Relaxed point defects in NdNiGe2 (Cmcm)

Each is one defect in a periodic cell, named by the atoms that it adds and removes. Nearby atoms may have rearranged, and its site needn't be the most stable one. Unless it was free, the lattice is the bulk crystal's, which may come from another functional.

One Ni vacancy (Ge24Nd12Ni11), relaxed in r2SCAN:
47
Lattice="8.4701 0 -4.197 2.1175 -8.3433 -4.197 -8.4701 0 -8.394" pbc="T T T"
Ni 0.037 -5.283 -13.669
Ge 0.01 -7.615 -13.649
Ge 4.231 -7.614 -13.648
Nd -2.104 -6.548 -11.557
Ge 0.009 -4.19 -11.55
Ge 4.223 -4.186 -11.553
Nd -6.346 -6.596 -11.548
Nd 2.123 -6.55 -11.53
Ge -4.254 -4.131 -11.542
Ni -2.115 -3.049 -11.542
Ni 2.115 -3.044 -11.547
Ge -2.09 -0.721 -11.548
Ni -4.258 -5.283 -9.476
Ge -2.117 -4.175 -9.453
Ge -6.343 -4.114 -9.489
Nd -4.235 -1.796 -9.454
Ge -0.003 -7.625 -9.442
Ge 4.236 -7.626 -9.416
Ge 8.474 -7.607 -9.438
Ni -0.003 -5.297 -9.442
Ni 4.234 -5.29 -9.446
Ge 2.117 -4.168 -9.444
Ge 6.352 -4.172 -9.433
Nd 0.005 -1.809 -9.443
Nd 4.236 -1.8 -9.445
Nd 2.118 -6.552 -7.351
Nd 6.337 -6.553 -7.338
Nd -2.12 -6.534 -7.337
Ge 0.016 -4.186 -7.335
Ge 4.227 -4.193 -7.334
Ni -2.116 -3.064 -7.347
Ni 2.124 -3.035 -7.345
Ni 6.348 -3.043 -7.344
Ge -6.345 -0.715 -7.348
Ge -2.113 -0.73 -7.348
Ge 2.116 -0.702 -7.345
Ge 4.229 -7.616 -5.269
Nd 8.474 -1.808 -5.256
Ni 0.028 -5.277 -5.212
Ni 4.204 -5.276 -5.209
Ge 6.355 -4.181 -5.249
Ge 2.116 -4.11 -5.209
Nd 0.002 -1.8 -5.234
Nd 4.23 -1.799 -5.234
Ge 0.015 -4.136 -3.143
Ge 2.118 -0.799 -3.141
Ge -2.147 -0.711 -3.137
